Relaxed structures from a DFT study of Mg on Ga's site at the Ga core of the Lomer edge dislocation in GaAs (F-43m)

They can include metastable forms and reference structures, such as a clean host or a free molecule. Learned potentials proposed many of the starting structures, and made any amorphous part.

The defect in the dipole's cell (As280Ga279Mg, charge -1), relaxed in r2SCAN:
560
Lattice="19.9079 -20.1493 -2.0116 19.9108 20.1493 1.9971 0 0 16.0337" pbc="T T T"
Ga 19.944 -18.002 -0.007
As 22.03 -16.573 -0.008
As 18.066 -16.513 -0.007
Ga 24.427 -12.288 -0.009
Ga 20.438 -12.248 -0.008
Ga 16.545 -12.14 -0.006
Ga 12.632 -11.976 -0.005
As 26.515 -10.894 -0.01
As 18.53 -10.751 -0.006
As 22.451 -10.81 -0.009
As 10.617 -10.672 -0.004
As 14.639 -10.677 -0.005
Ga 8.631 -6.669 -0.003
Ga 12.596 -6.67 -0.003
Ga 16.49 -6.554 -0.005
Ga 20.361 -6.471 -0.008
Ga 24.375 -6.471 -0.01
Ga 28.469 -6.384 -0.011
Ga 32.585 -6.38 -0.012
As 10.615 -5.36 -0.001
As 6.725 -5.221 0
As 14.497 -5.213 -0.002
As 18.35 -5.03 -0.007
As 22.316 -5.027 -0.009
As 26.356 -4.978 -0.01
As 34.695 -4.975 -0.012
As 30.526 -4.857 -0.011
Ga 9.348 -1.228 -0.032
Ga 11.794 -1.212 -0.002
Ga 5.552 -0.831 -0.029
Ga 15.662 -0.808 -0.007
Ga 1.546 -0.736 0.001
Ga 19.688 -0.739 -0.008
Ga 23.728 -0.699 -0.009
Ga 37.325 -0.696 -0.014
Ga 27.819 -0.623 -0.011
Ga 33.234 -0.621 -0.012
As 19.55 -19.406 1.996
Ga 18.29 -15.096 1.996
Ga 22.255 -15.143 1.992
As 20.326 -13.672 1.997
As 24.337 -13.727 2.004
As 16.476 -13.518 1.998
Ga 18.526 -9.356 1.997
Ga 22.45 -9.365 1.995
Ga 26.5 -9.403 1.992
Ga 10.615 -9.328 2
Ga 14.627 -9.331 1.998
As 8.607 -8.014 2.001
As 12.625 -8.015 1.999
As 16.575 -7.927 1.998
As 20.467 -7.895 1.996
As 24.464 -7.932 1.994
As 28.512 -7.881 1.993
Ga 10.606 -4.018 2
Ga 6.84 -3.849 2.001
Ga 14.368 -3.843 1.999
Ga 18.149 -3.615 1.996
Ga 22.126 -3.594 1.995
Ga 26.22 -3.522 1.994
Ga 34.834 -3.519 1.992
Ga 30.528 -3.363 1.993
As 8.786 -2.502 2
As 12.421 -2.491 2
As 5.112 -2.205 2.002
As 16.101 -2.203 1.997
As 20.045 -2.146 1.996
As 24.057 -2.119 1.995
As 36.992 -2.117 1.991
As 28.223 -2.025 1.994
As 32.828 -2.024 1.992
Mg 8.367 1.953 2.005
Ga 13.1 1.961 1.998
Ga 4.066 2.121 2.004
Ga 17.204 2.104 1.996
Ga 21.203 2.146 1.996
Ga 25.135 2.204 1.996
Ga 35.92 2.207 1.99
Ga 28.795 2.68 1.993
Ga 32.259 2.681 1.992
As 10.812 3.169 2
As 6.219 3.453 2.002
As 15.05 3.479 1.998
As 19.12 3.586 1.997
As 23.078 3.637 1.996
As 26.774 3.932 1.994
As 34.28 3.933 1.992
As 30.527 4.278 1.993
Ga 8.606 7.696 2.001
Ga 12.649 7.727 2
Ga 16.719 7.868 1.998
Ga 20.708 7.9 1.997
Ga 24.6 8.009 1.995
Ga 28.513 8.172 1.994
As 10.62 9.238 2
As 14.643 9.274 1.999
As 18.696 9.339 1.998
As 22.614 9.396 1.996
As 26.506 9.472 1.995
Ga 24.644 13.589 1.995
Ga 16.77 13.684 1.999
Ga 20.777 13.675 1.998
As 18.826 15.125 1.998
As 22.784 15.112 1.998
Ga 19.949 -18.004 3.999
As 22.039 -16.567 3.999
As 18.072 -16.513 4.001
Ga 24.424 -12.28 4.001
Ga 20.437 -12.248 4
Ga 16.545 -12.14 4.002
Ga 12.631 -11.976 4.003
As 26.514 -10.892 3.997
As 18.529 -10.75 4.002
As 22.447 -10.806 4.003
As 10.616 -10.672 4.004
As 14.639 -10.677 4.002
Ga 8.631 -6.669 4.005
Ga 12.597 -6.67 4.001
Ga 16.49 -6.554 4.001
Ga 20.361 -6.47 4
Ga 24.376 -6.471 3.998
Ga 28.468 -6.383 3.997
Ga 32.585 -6.38 3.997
As 10.615 -5.36 4.001
As 6.725 -5.221 4.002
As 14.497 -5.212 4
As 18.35 -5.03 4
As 22.316 -5.027 4
As 26.356 -4.978 3.998
As 34.695 -4.975 3.996
As 30.526 -4.857 3.997
Ga 9.348 -1.229 4.032
Ga 11.794 -1.212 4.002
Ga 5.551 -0.831 4.033
Ga 15.662 -0.808 4.002
Ga 1.546 -0.736 4.006
Ga 19.688 -0.739 4.001
Ga 23.728 -0.699 4
Ga 37.325 -0.696 3.995
Ga 27.819 -0.623 3.998
Ga 33.234 -0.621 3.996
As 7.675 0.498 4.02
As 13.476 0.54 3.995
As 3.671 0.691 4.001
As 17.555 0.695 4
As 21.588 0.744 4
As 25.624 0.815 4
As 35.428 0.817 3.994
As 29.283 1.342 3.998
As 31.771 1.343 3.996
Ga 10.688 4.647 4.002
Ga 6.373 4.893 3.973
Ga 14.853 4.915 4.006
Ga 18.896 5.009 4.002
Ga 22.857 5.053 4
Ga 26.684 5.306 3.998
Ga 34.373 5.307 3.996
Ga 30.528 5.578 3.997
As 8.59 6.186 3.998
As 12.688 6.243 4.017
As 16.812 6.419 4.005
As 20.822 6.478 4.002
As 24.67 6.631 3.999
As 28.519 6.837 3.998
As 32.536 6.838 3.996
Ga 10.62 10.74 4.004
Ga 14.65 10.761 4.005
Ga 18.693 10.784 4.003
Ga 22.614 10.791 4
Ga 26.516 10.819 3.999
As 16.684 12.224 4.004
As 24.564 12.218 3.999
As 12.633 12.273 4.004
As 20.673 12.251 4.001
Ga 22.989 16.532 4.001
Ga 19.018 16.558 4.002
As 21.094 18.003 4.001
As 19.554 -19.405 6.005
Ga 18.292 -15.096 6.005
Ga 22.257 -15.144 6.002
As 20.328 -13.672 6.005
As 24.344 -13.738 6.003
As 16.477 -13.519 6.006
Ga 18.526 -9.355 6.005
Ga 22.449 -9.363 6.005
Ga 26.501 -9.403 6.001
Ga 10.616 -9.328 6.008
Ga 14.627 -9.33 6.005
As 8.607 -8.015 6.008
As 12.625 -8.014 6.005
As 16.575 -7.926 6.005
As 20.466 -7.893 6.005
As 24.464 -7.932 6.003
As 28.512 -7.879 6.002
Ga 10.624 -4.04 6.013
Ga 6.837 -3.869 6.013
Ga 14.376 -3.85 6.005
Ga 18.152 -3.617 6.004
Ga 22.127 -3.595 6.004
Ga 26.22 -3.522 6.002
Ga 34.833 -3.519 6
Ga 30.527 -3.363 6.001
As 8.795 -2.543 6.021
As 12.43 -2.5 6
As 5.102 -2.232 6.021
As 16.105 -2.205 6.003
As 20.047 -2.146 6.005
As 24.058 -2.118 6.004
As 36.991 -2.117 5.999
As 28.223 -2.025 6.002
As 32.828 -2.024 6
Ga 8.118 1.84 6.004
Ga 13.035 1.918 6.001
Ga 4.049 2.092 6.004
Ga 17.179 2.1 6.004
Ga 21.193 2.146 6.004
Ga 25.131 2.205 6.004
Ga 35.923 2.206 5.998
Ga 28.794 2.68 6.002
Ga 32.26 2.682 6
As 10.617 3.096 5.997
As 6.227 3.464 6.003
As 14.995 3.465 6.007
As 19.1 3.583 6.006
As 23.071 3.636 6.005
As 26.772 3.931 6.002
As 34.282 3.933 6
As 30.527 4.277 6.001
Ga 8.603 7.696 5.996
Ga 12.651 7.732 6.017
Ga 16.719 7.869 6.009
Ga 20.708 7.901 6.006
Ga 24.6 8.009 6.003
Ga 28.513 8.172 6.002
As 10.618 9.237 6.008
As 14.643 9.277 6.013
As 18.695 9.339 6.008
As 22.614 9.396 6.004
As 26.506 9.472 6.003
Ga 24.644 13.589 6.003
Ga 16.77 13.684 6.008
Ga 20.777 13.676 6.005
As 18.826 15.125 6.006
As 22.784 15.112 6.003
Ga 19.951 -18.005 8.01
As 22.043 -16.567 8.009
As 18.074 -16.512 8.009
Ga 24.429 -12.288 8.008
Ga 20.438 -12.248 8.009
Ga 16.546 -12.141 8.01
Ga 12.632 -11.977 8.011
As 26.512 -10.891 8.007
As 18.53 -10.75 8.01
As 22.451 -10.81 8.008
As 10.617 -10.673 8.011
As 14.64 -10.678 8.009
Ga 8.634 -6.675 8.014
Ga 12.603 -6.678 8.014
Ga 16.493 -6.557 8.01
Ga 20.361 -6.469 8.008
Ga 24.377 -6.471 8.007
Ga 28.468 -6.383 8.006
Ga 32.583 -6.38 8.005
As 10.622 -5.371 8.017
As 6.724 -5.233 8.015
As 14.5 -5.216 8.009
As 18.35 -5.03 8.009
As 22.317 -5.027 8.008
As 26.356 -4.977 8.007
As 34.694 -4.975 8.004
As 30.525 -4.856 8.005
Ga 9.387 -1.249 8.013
Ga 11.823 -1.235 8.011
Ga 5.542 -0.835 8.018
Ga 15.668 -0.816 8.009
Ga 1.541 -0.744 8.015
Ga 19.687 -0.74 8.009
Ga 23.727 -0.699 8.008
Ga 37.326 -0.697 8.003
Ga 27.819 -0.622 8.007
Ga 33.234 -0.621 8.005
As 7.734 0.514 8.036
As 13.475 0.533 8.006
As 3.672 0.692 8.014
As 17.552 0.696 8.009
As 21.585 0.744 8.009
As 25.623 0.816 8.008
As 35.429 0.818 8.003
As 29.283 1.342 8.006
As 31.771 1.344 8.005
Ga 10.618 4.617 8
Ga 6.397 4.898 8.007
Ga 14.831 4.909 8.009
Ga 18.886 5.008 8.009
Ga 22.853 5.053 8.009
Ga 26.682 5.305 8.006
Ga 34.374 5.307 8.004
Ga 30.528 5.578 8.005
As 8.581 6.202 8.01
As 12.653 6.213 8.011
As 16.797 6.412 8.011
As 20.816 6.475 8.009
As 24.667 6.63 8.007
As 28.518 6.837 8.006
As 32.537 6.837 8.004
Ga 10.617 10.74 8.012
Ga 14.65 10.761 8.016
Ga 18.692 10.784 8.011
Ga 22.614 10.79 8.008
Ga 26.517 10.818 8.007
As 16.683 12.225 8.013
As 24.564 12.216 8.006
As 12.631 12.272 8.013
As 20.673 12.25 8.009
Ga 22.975 16.516 8.015
Ga 19.016 16.557 8.01
As 21.092 18.001 8.007
As 19.554 -19.405 10.014
Ga 18.292 -15.096 10.014
Ga 22.257 -15.144 10.015
As 20.328 -13.672 10.013
As 24.344 -13.738 10.012
As 16.477 -13.518 10.015
Ga 18.527 -9.356 10.014
Ga 22.449 -9.363 10.01
Ga 26.501 -9.403 10.013
Ga 10.618 -9.331 10.017
Ga 14.631 -9.335 10.015
As 8.608 -8.019 10.018
As 12.63 -8.023 10.016
As 16.576 -7.927 10.015
As 20.467 -7.894 10.012
As 24.465 -7.932 10.011
As 28.512 -7.879 10.01
Ga 10.618 -4.034 10.017
Ga 6.841 -3.87 10.018
Ga 14.381 -3.857 10.016
Ga 18.153 -3.619 10.014
Ga 22.127 -3.595 10.012
Ga 26.22 -3.522 10.011
Ga 34.833 -3.519 10.009
Ga 30.527 -3.363 10.01
As 8.79 -2.525 10.017
As 12.435 -2.507 10.017
As 5.112 -2.226 10.02
As 16.105 -2.208 10.014
As 20.046 -2.146 10.013
As 24.058 -2.118 10.012
As 36.992 -2.117 10.007
As 28.223 -2.025 10.011
As 32.828 -2.024 10.009
Ga 8.175 1.901 10.019
Ga 13.043 1.907 10.015
Ga 4.052 2.091 10.021
Ga 17.176 2.099 10.013
Ga 21.191 2.146 10.013
Ga 25.13 2.205 10.012
Ga 35.925 2.207 10.007
Ga 28.794 2.681 10.01
Ga 32.261 2.682 10.009
As 10.616 3.103 10.017
As 6.236 3.464 10.019
As 14.99 3.466 10.015
As 19.097 3.583 10.014
As 23.069 3.636 10.013
As 26.771 3.932 10.011
As 34.283 3.933 10.009
As 30.527 4.278 10.01
Ga 8.6 7.703 10.018
Ga 12.636 7.713 10.016
Ga 16.712 7.865 10.014
Ga 20.704 7.899 10.013
Ga 24.598 8.007 10.011
Ga 28.513 8.171 10.01
As 10.616 9.237 10.017
As 14.632 9.266 10.016
As 18.69 9.336 10.014
As 22.611 9.394 10.011
As 26.505 9.47 10.01
Ga 24.642 13.581 10.013
Ga 16.77 13.686 10.016
Ga 20.772 13.671 10.015
As 18.825 15.125 10.014
As 22.781 15.103 10.016
Ga 19.949 -18.004 12.02
As 22.039 -16.567 12.018
As 18.072 -16.512 12.018
Ga 24.424 -12.28 12.014
Ga 20.437 -12.248 12.018
Ga 16.546 -12.141 12.02
Ga 12.632 -11.977 12.02
As 26.514 -10.892 12.016
As 18.53 -10.75 12.019
As 22.448 -10.806 12.013
As 10.617 -10.673 12.022
As 14.64 -10.678 12.021
Ga 8.634 -6.676 12.021
Ga 12.604 -6.679 12.017
Ga 16.493 -6.557 12.02
Ga 20.363 -6.471 12.017
Ga 24.376 -6.472 12.016
Ga 28.468 -6.384 12.015
Ga 32.584 -6.38 12.013
As 10.622 -5.371 12.017
As 6.724 -5.233 12.02
As 14.5 -5.217 12.022
As 18.352 -5.032 12.018
As 22.317 -5.027 12.017
As 26.356 -4.978 12.015
As 34.694 -4.975 12.013
As 30.525 -4.857 12.014
Ga 9.387 -1.249 12.021
Ga 11.823 -1.235 12.023
Ga 5.542 -0.835 12.021
Ga 15.668 -0.816 12.02
Ga 1.541 -0.745 12.026
Ga 19.687 -0.74 12.018
Ga 23.727 -0.699 12.016
Ga 37.326 -0.697 12.012
Ga 27.819 -0.622 12.015
Ga 33.234 -0.621 12.013
As 7.734 0.514 12.002
As 13.475 0.533 12.024
As 3.672 0.692 12.027
As 17.551 0.696 12.018
As 21.585 0.744 12.017
As 25.623 0.816 12.017
As 35.429 0.818 12.011
As 29.283 1.342 12.014
As 31.771 1.344 12.013
Ga 10.618 4.617 12.034
Ga 6.397 4.898 12.031
Ga 14.832 4.909 12.021
Ga 18.886 5.008 12.018
Ga 22.853 5.053 12.017
Ga 26.682 5.306 12.015
Ga 34.374 5.307 12.013
Ga 30.528 5.578 12.014
As 8.581 6.202 12.025
As 12.653 6.213 12.022
As 16.797 6.412 12.018
As 20.816 6.476 12.017
As 24.667 6.63 12.016
As 28.518 6.837 12.015
As 32.537 6.838 12.013
Ga 10.617 10.74 12.022
Ga 14.649 10.761 12.016
Ga 18.689 10.781 12.017
Ga 22.611 10.786 12.016
Ga 26.517 10.815 12.015
As 16.683 12.224 12.018
As 20.67 12.246 12.017
As 24.562 12.21 12.015
As 12.631 12.272 12.02
Ga 22.977 16.517 12.018
Ga 19.015 16.555 12.019
As 21.092 18 12.018
As 19.55 -19.407 14.023
Ga 18.29 -15.096 14.023
Ga 22.255 -15.143 14.026
As 20.326 -13.672 14.021
As 24.338 -13.727 14.012
As 16.476 -13.518 14.024
Ga 18.526 -9.356 14.023
Ga 22.45 -9.365 14.021
Ga 26.5 -9.404 14.021
Ga 10.616 -9.328 14.026
Ga 14.627 -9.33 14.025
As 8.607 -8.015 14.028
As 12.625 -8.015 14.026
As 16.575 -7.927 14.025
As 20.467 -7.895 14.022
As 24.464 -7.932 14.02
As 28.512 -7.881 14.019
Ga 10.624 -4.04 14.02
Ga 6.837 -3.869 14.022
Ga 14.376 -3.851 14.026
Ga 18.153 -3.618 14.022
Ga 22.127 -3.595 14.02
Ga 26.22 -3.522 14.019
Ga 34.833 -3.519 14.017
Ga 30.527 -3.363 14.018
As 8.795 -2.543 14.013
As 12.43 -2.5 14.034
As 5.102 -2.232 14.018
As 16.106 -2.206 14.025
As 20.047 -2.146 14.022
As 24.058 -2.119 14.02
As 36.991 -2.117 14.016
As 28.223 -2.025 14.019
As 32.828 -2.024 14.017
Ga 8.118 1.839 14.035
Ga 13.035 1.918 14.029
Ga 4.049 2.092 14.038
Ga 17.179 2.1 14.023
Ga 21.193 2.146 14.021
Ga 25.131 2.205 14.021
Ga 35.923 2.207 14.016
Ga 28.794 2.681 14.019
Ga 32.261 2.682 14.018
As 10.617 3.096 14.038
As 6.227 3.464 14.035
As 14.995 3.465 14.024
As 19.1 3.583 14.022
As 23.071 3.636 14.021
As 26.772 3.932 14.019
As 34.282 3.934 14.017
As 30.527 4.278 14.018
Ga 8.603 7.696 14.039
Ga 12.651 7.731 14.016
Ga 16.718 7.869 14.02
Ga 20.707 7.9 14.021
Ga 24.6 8.008 14.02
Ga 28.513 8.172 14.019
As 10.618 9.237 14.026
As 14.643 9.276 14.019
As 18.695 9.338 14.022
As 22.613 9.395 14.021
As 26.506 9.47 14.02
Ga 24.642 13.58 14.018
Ga 16.769 13.683 14.023
Ga 20.772 13.669 14.02
As 18.824 15.123 14.023
As 22.78 15.102 14.019
As 7.676 0.499 16.02
As 13.476 0.539 16.035
As 3.672 0.69 16.04
As 17.555 0.695 16.026
As 21.588 0.744 16.025
As 25.624 0.815 16.025
As 35.428 0.817 16.019
As 29.283 1.342 16.023
As 31.771 1.344 16.021
Ga 10.688 4.647 16.032
Ga 14.853 4.915 16.024
Ga 18.895 5.008 16.026
Ga 22.857 5.053 16.026
Ga 26.684 5.305 16.024
Ga 34.373 5.307 16.021
Ga 30.528 5.578 16.023
As 8.59 6.186 16.038
As 12.688 6.243 16.016
As 16.812 6.418 16.025
As 20.822 6.477 16.026
As 24.67 6.631 16.024
As 28.519 6.837 16.023
As 32.537 6.838 16.022
Ga 10.62 10.74 16.03
Ga 14.65 10.76 16.027
Ga 18.692 10.783 16.027
Ga 22.614 10.79 16.025
Ga 26.517 10.818 16.024
As 16.684 12.224 16.028
As 20.673 12.25 16.027
As 24.564 12.216 16.025
As 12.632 12.273 16.029
Ga 22.975 16.515 16.02
Ga 19.015 16.556 16.027
As 21.091 18.001 16.028
Ga 6.373 4.893 16.064
